Relaxed point defects in Al8SbAs7 (F-43m)

Each is one defect in a periodic cell, named by the atoms that it adds and removes. Nearby atoms may have rearranged, and its site needn't be the most stable one. Unless it was free, the lattice is the bulk crystal's, which may come from another functional.

Ni in place of one Al atom (Al31As28NiSb4, charge -1, atomic moments summing to 1.5 μB), loosely relaxed in r2SCAN:
64
Lattice="0 11.4845 0 -11.4845 0 0 0 0 11.4845" pbc="T T T"
As -2.878 2.864 0.003
As -0.004 5.724 -0.001
As -8.621 8.608 0.003
As -5.762 11.482 -0.001
Sb -11.377 0.109 0.105
Al -4.323 1.422 1.432
Al -7.262 4.224 1.447
Al -10.064 7.163 1.433
Ni -9.894 1.591 1.513
Al -1.405 4.26 1.452
Al -4.244 7.242 1.487
Al -1.451 10.034 1.469
Al -7.226 10.081 1.452
As -8.713 0.029 2.838
As -11.456 2.772 2.837
As -5.764 2.861 2.863
As -8.625 5.722 2.863
As -2.871 5.724 2.865
As -5.761 8.615 2.865
As -0.004 8.609 2.871
As -2.876 11.482 2.87
Al -7.277 1.46 4.223
Al -10.025 4.208 4.223
Al -1.499 7.228 4.244
Al -4.258 9.987 4.243
Al -1.429 1.438 4.303
Al -4.326 4.297 4.298
Al -7.188 7.159 4.298
Al -10.047 10.057 4.303
Sb -5.744 0 5.741
As -8.621 2.865 5.74
As -2.88 2.87 5.734
As -5.747 5.738 5.734
Sb -0.001 5.742 5.74
As -8.616 8.606 5.734
As -2.877 8.609 5.745
As -0.014 11.472 5.746
Al -10.063 1.423 7.168
Al -4.244 1.495 7.239
Al -1.498 4.248 7.229
Al -7.181 4.305 7.164
Al -9.991 7.241 7.239
Al -4.317 7.169 7.171
Al -7.238 9.987 7.229
Al -1.438 10.048 7.182
As -8.616 -0.001 8.605
As -5.744 2.873 8.603
As -0.002 2.87 8.605
As -8.612 5.742 8.603
As -2.872 5.749 8.612
As -5.736 8.614 8.612
As -0.004 8.626 8.632
As -2.86 11.481 8.632
Al -7.189 1.451 10.047
Al -1.453 1.478 10.031
Al -4.251 4.246 9.99
Al -10.035 4.297 10.046
Al -7.239 7.235 9.99
Al -10.008 10.033 10.031
Al -1.431 7.169 10.062
Al -4.317 10.055 10.062
As -8.638 2.849 11.451
Sb -5.739 5.747 11.479
As -2.856 8.63 11.482

Ni in place of one Al atom (Al31As28NiSb4, charge +1), relaxed in r2SCAN:
64
Lattice="0 11.4845 0 -11.4845 0 0 0 0 11.4845" pbc="T T T"
As -2.887 2.859 0.01
As -8.627 8.599 0.01
As -2.828 8.659 0.007
Sb -11.325 0.162 0.168
Al -4.33 1.414 1.436
Al -7.272 4.216 1.447
Al -1.406 4.261 1.41
Al -10.073 7.156 1.436
Al -7.225 10.078 1.413
Ni -9.861 1.61 1.534
Al -4.237 7.248 1.469
Al -1.448 10.036 1.533
As -8.783 0.02 2.844
As -11.455 2.706 2.835
As -5.765 2.862 2.85
As -8.622 5.724 2.85
As -2.87 5.707 2.859
As -5.776 8.615 2.86
As -0.004 8.591 2.885
As -2.893 11.483 2.883
Al -7.294 1.512 4.206
Al -9.97 4.193 4.204
Al -1.519 7.219 4.237
Al -4.264 9.968 4.237
Al -1.454 1.394 4.339
Al -4.333 4.297 4.295
Al -7.187 7.153 4.298
Al -10.093 10.024 4.345
As -2.883 2.871 5.728
As -5.742 5.741 5.729
Sb -0.013 5.721 5.72
As -8.613 8.601 5.732
Sb -5.763 11.473 5.72
As -8.62 2.866 5.762
As -2.881 8.604 5.753
As -0.023 11.462 5.769
Al -10.069 1.417 7.167
Al -4.251 1.505 7.232
Al -1.511 4.248 7.229
Al -7.166 4.319 7.164
Al -9.981 7.234 7.232
Al -4.32 7.167 7.172
Al -7.237 9.976 7.23
Al -1.446 10.041 7.191
As -8.602 0.017 8.595
As -11.47 2.886 8.594
As -5.739 2.881 8.599
As -8.603 5.749 8.597
As -2.865 5.761 8.615
As -5.725 8.623 8.617
As -0.006 8.634 8.648
As -2.852 11.481 8.65
Al -7.172 1.454 10.03
Al -1.452 1.544 10.005
Al -10.033 4.321 10.026
Al -4.247 4.257 9.975
Al -7.228 7.24 9.976
Al -9.943 10.032 10.005
Al -1.429 7.173 10.073
Al -4.315 10.059 10.075
As -8.678 2.817 11.445
As -5.768 0.009 11.483
As -11.479 5.721 11.481
Sb -5.744 5.742 11.477

Ni in place of one Al atom (Al31As28NiSb4, charge +3), relaxed in r2SCAN:
64
Lattice="0 11.4845 0 -11.4845 0 0 0 0 11.4845" pbc="T T T"
As -2.876 2.852 0.017
As -8.638 8.614 0.017
As -2.826 8.662 0.005
Sb -11.29 0.2 0.166
Al -4.333 1.422 1.433
Al -1.417 4.295 1.403
Al -10.067 7.155 1.432
Al -7.194 10.073 1.401
Al -7.309 4.18 1.512
Al -4.226 7.264 1.471
Ni -9.885 1.61 1.59
Al -1.449 10.04 1.552
As -8.7 0.04 2.844
As -11.452 2.788 2.847
As -2.883 0.022 2.877
As -5.745 2.867 2.86
As -8.622 5.744 2.86
As -2.879 5.708 2.859
As -11.467 8.607 2.876
As -5.784 8.611 2.858
Al -7.268 1.545 4.226
Al -9.945 4.222 4.227
Al -1.514 7.253 4.225
Al -4.237 9.975 4.224
Al -1.442 1.414 4.331
Al -4.337 4.307 4.31
Al -7.182 7.152 4.311
Al -10.076 10.05 4.328
As -0.006 -0.001 5.749
As -2.876 2.878 5.722
As -5.741 5.748 5.738
Sb -0.022 5.732 5.724
As -8.612 8.615 5.719
As -2.88 8.61 5.75
Sb -5.758 11.469 5.724
As -8.608 2.881 5.78
Al -10.06 1.428 7.161
Al -4.224 1.521 7.246
Al -7.156 4.335 7.177
Al -1.516 4.256 7.239
Al -4.32 7.172 7.169
Al -9.969 7.265 7.244
Al -7.233 9.973 7.237
Al -1.433 10.056 7.165
As -8.606 0.016 8.585
As -11.472 2.883 8.585
As -5.753 2.876 8.617
As -8.615 5.738 8.617
As -2.868 5.77 8.618
As -5.72 8.623 8.618
As -0.016 8.644 8.638
As -2.845 11.473 8.639
Al -7.168 1.41 10.034
Al -1.465 1.553 9.981
Al -10.078 4.319 10.035
Al -4.214 4.257 9.984
Al -7.233 7.275 9.983
Al -9.937 10.024 9.982
Al -1.425 7.182 10.07
Al -4.307 10.063 10.07
As -5.753 0.004 11.481
As -8.716 2.77 11.46
Sb -5.798 5.694 11.476
As -0.002 5.734 11.482

Ni in place of one Al atom (Al31As28NiSb4, charge -3), relaxed in r2SCAN:
64
Lattice="0 11.4845 0 -11.4845 0 0 0 0 11.4845" pbc="T T T"
Al -4.299 1.432 1.426
Al -1.441 4.313 1.425
Al -10.052 7.183 1.426
Al -7.171 10.042 1.425
Al -9.997 1.487 1.477
Al -7.223 4.26 1.469
Al -4.262 7.222 1.48
Al -1.514 9.969 1.491
As -5.739 2.871 2.854
As -0.011 2.862 2.862
As -8.613 5.745 2.855
As -2.878 5.733 2.874
As -5.75 8.605 2.874
As -0.008 8.595 2.874
As -8.621 11.474 2.862
As -2.889 11.474 2.873
Al -7.232 1.486 4.241
Al -9.998 4.251 4.241
Al -1.451 1.423 4.312
Al -1.561 7.285 4.299
Al -4.199 9.921 4.299
Al -10.06 10.034 4.312
Al -4.373 4.353 4.352
Al -7.131 7.11 4.352
As -8.613 2.872 5.731
As -2.875 2.882 5.731
Sb -0.025 5.733 5.731
As -8.602 8.608 5.731
Sb -5.752 11.458 5.73
As -0.01 11.473 5.739
As -5.653 5.83 5.812
As -2.981 8.502 5.841
Al -10.055 1.429 7.149
Al -7.117 4.366 7.097
Al -1.499 9.985 7.105
Al -4.259 1.485 7.219
Al -9.999 7.225 7.219
Ni -4.31 7.173 7.174
Al -1.541 4.286 7.289
Al -7.198 9.941 7.288
As -2.948 5.832 8.511
As -5.651 8.535 8.512
As -8.615 0.01 8.598
As -11.472 2.869 8.599
As -5.739 2.891 8.593
As -8.592 5.744 8.593
As -0.023 8.601 8.6
As -2.882 11.462 8.601
Al -4.18 4.3 9.918
Al -7.184 7.302 9.919
Al -7.162 1.441 10.029
Al -1.503 1.485 9.969
Al -10.041 4.321 10.03
Al -1.484 7.104 9.999
Al -9.999 9.98 9.969
Al -4.38 10.001 9.999
Sb -5.741 5.741 11.433
As -5.742 0.008 11.478
As -8.611 2.871 11.466
As -2.873 2.872 11.474
As -11.476 5.742 11.478
As -8.611 8.61 11.474
As -2.882 8.602 11.456
Sb -0.011 11.472 11.476

Ni in place of one Al atom (Al31As28NiSb4, charge -2, atomic moments summing to 0.8 μB), loosely relaxed in r2SCAN:
64
Lattice="0 11.4845 0 -11.4845 0 0 0 0 11.4845" pbc="T T T"
As -8.699 2.786 0.03
Sb -5.748 5.737 0.006
Sb -11.346 0.14 0.129
Al -4.32 1.423 1.425
Al -7.291 4.195 1.434
Al -10.063 7.165 1.425
Al -1.437 10.049 1.444
Al -1.42 4.285 1.47
Al -4.246 7.24 1.487
Al -7.201 10.066 1.47
Ni -9.91 1.576 1.601
As -8.674 0.008 2.798
As -11.477 2.812 2.798
As -2.867 0.002 2.864
As -5.765 2.858 2.86
As -8.628 5.721 2.86
As -2.882 5.742 2.87
As -5.744 8.603 2.87
As 0.001 8.619 2.864
Al -7.28 1.431 4.204
Al -10.055 4.206 4.204
Al -1.493 7.238 4.242
Al -4.248 9.993 4.241
Al -1.41 1.475 4.271
Al -4.331 4.297 4.297
Al -7.189 7.154 4.297
Al -10.011 10.076 4.271
Sb -5.737 0 5.743
As -0.001 0.001 5.716
As -8.629 2.856 5.715
As -2.883 2.872 5.733
As -5.753 5.733 5.739
Sb -0.001 5.748 5.743
As -8.613 8.603 5.733
As -2.868 8.618 5.75
Al -10.063 1.423 7.167
Al -4.246 1.502 7.242
Al -1.499 4.247 7.23
Al -7.195 4.291 7.159
Al -9.984 7.239 7.241
Al -4.315 7.171 7.169
Al -7.239 9.986 7.23
Al -1.419 10.066 7.171
As -2.854 0.004 8.624
As -5.759 2.864 8.607
As -0.005 2.871 8.61
As -8.622 5.727 8.608
As -2.876 5.75 8.615
As -11.481 8.631 8.624
As -5.735 8.61 8.615
As -8.615 11.481 8.61
Al -1.442 1.461 10.049
Al -4.263 4.242 9.988
Al -7.243 7.223 9.988
Al -10.025 10.045 10.05
Al -7.218 1.467 10.082
Al -10.019 4.267 10.082
Al -1.426 7.177 10.056
Al -4.309 10.06 10.056
As -2.877 2.874 11.483
As -0.009 5.727 11.479
As -8.612 8.609 11.483
As -2.859 8.627 11.479
As -5.758 11.477 11.479

Ni in place of one Al atom (Al31As28NiSb4, atomic moments summing to 0.8 μB), loosely relaxed in r2SCAN:
64
Lattice="0 11.4845 0 -11.4845 0 0 0 0 11.4845" pbc="T T T"
As -2.895 2.877 0.008
As -8.609 8.591 0.008
As -2.835 8.651 0.006
Sb -11.348 0.137 0.14
Al -4.328 1.417 1.43
Al -7.271 4.215 1.444
Al -1.424 4.278 1.439
Al -10.069 7.157 1.43
Al -7.207 10.061 1.439
Ni -9.881 1.604 1.54
Al -4.241 7.245 1.482
Al -1.451 10.035 1.527
As -0.008 2.735 2.808
As -8.751 11.477 2.808
As -2.893 -0.001 2.884
As -5.767 2.858 2.851
As -8.628 5.719 2.851
As -2.878 5.725 2.868
As -5.76 8.608 2.867
As -0.002 8.593 2.884
Al -7.294 1.479 4.198
Al -10.007 4.192 4.199
Al -1.451 1.422 4.322
Al -4.336 4.298 4.296
Al -7.188 7.15 4.296
Al -1.512 7.224 4.252
Al -10.064 10.035 4.322
Al -4.261 9.973 4.252
As -8.63 2.856 5.732
As -2.886 2.875 5.734
As -5.747 5.739 5.733
Sb -0.003 5.727 5.725
As -8.611 8.599 5.734
Sb -5.76 11.483 5.724
As -0.016 11.47 5.749
As -2.873 8.613 5.76
Al -10.067 1.419 7.164
Al -4.246 1.501 7.238
Al -7.181 4.304 7.152
Al -1.507 4.254 7.228
Al -9.985 7.24 7.239
Al -4.316 7.169 7.173
Al -7.232 9.979 7.228
Al -1.433 10.053 7.194
As -8.6 0.01 8.593
As -11.476 2.885 8.593
As -5.745 2.878 8.595
As -8.607 5.741 8.596
As -2.867 5.761 8.615
As -5.725 8.619 8.615
As -2.842 0.007 8.654
As -11.479 8.644 8.654
Al -7.174 1.45 10.037
Al -1.447 1.546 10.036
Al -10.036 4.312 10.037
Al -4.254 4.257 9.979
Al -7.228 7.231 9.979
Al -9.939 10.039 10.036
Al -1.426 7.176 10.07
Al -4.309 10.06 10.07
As -8.668 2.818 11.439
Sb -5.743 5.742 11.476
As -0.004 5.723 11.483
As -5.763 11.482 11.483

Ni in place of one Al atom (Al31As28NiSb4, charge +2, atomic moments summing to 0.8 μB), relaxed in r2SCAN:
64
Lattice="0 11.4845 0 -11.4845 0 0 0 0 11.4845" pbc="T T T"
As -8.704 2.782 0.04
As -2.89 2.867 0.015
Sb -5.756 5.729 0.001
As -8.62 8.596 0.015
Sb -11.349 0.138 0.149
Al -4.329 1.415 1.432
Al -1.444 4.317 1.398
Al -10.071 7.156 1.432
Al -7.169 10.042 1.398
Al -7.271 4.215 1.485
Al -4.241 7.244 1.464
Al -1.472 10.013 1.534
Ni -9.936 1.549 1.584
As -8.681 0.005 2.815
As -11.48 2.804 2.815
As -2.884 0.009 2.872
As -5.742 2.869 2.856
As -8.616 5.744 2.856
As -2.882 5.728 2.871
As -11.476 8.601 2.872
As -5.758 8.604 2.872
Al -7.268 1.53 4.205
Al -9.956 4.218 4.205
Al -1.511 7.236 4.23
Al -4.25 9.975 4.23
Al -1.448 1.407 4.318
Al -4.329 4.308 4.308
Al -7.178 7.157 4.309
Al -10.079 10.038 4.318
As -2.878 2.87 5.725
As -5.746 5.74 5.741
Sb -0.018 5.727 5.731
As -8.615 8.608 5.725
Sb -5.759 11.468 5.731
As -0.008 11.478 5.739
As -8.619 2.866 5.759
As -2.876 8.609 5.754
Al -10.069 1.418 7.161
Al -4.253 1.513 7.236
Al -1.515 4.246 7.232
Al -7.17 4.316 7.172
Al -9.972 7.233 7.236
Al -4.319 7.167 7.169
Al -7.24 9.97 7.232
Al -1.432 10.054 7.166
As -8.605 0.018 8.596
As -11.468 2.881 8.596
As -5.761 2.867 8.616
As -8.618 5.724 8.617
As -2.871 5.757 8.615
As -5.729 8.614 8.615
As -0.014 8.635 8.637
As -2.851 11.472 8.638
Al -1.48 1.556 9.983
Al -4.256 4.252 9.966
Al -7.233 7.229 9.966
Al -9.93 10.006 9.983
Al -7.184 1.425 10.058
Al -10.061 4.301 10.058
Al -1.434 7.174 10.062
Al -4.312 10.052 10.063
As -5.75 0 11.479
As -0.002 5.736 11.478
As -2.836 8.65 11.481
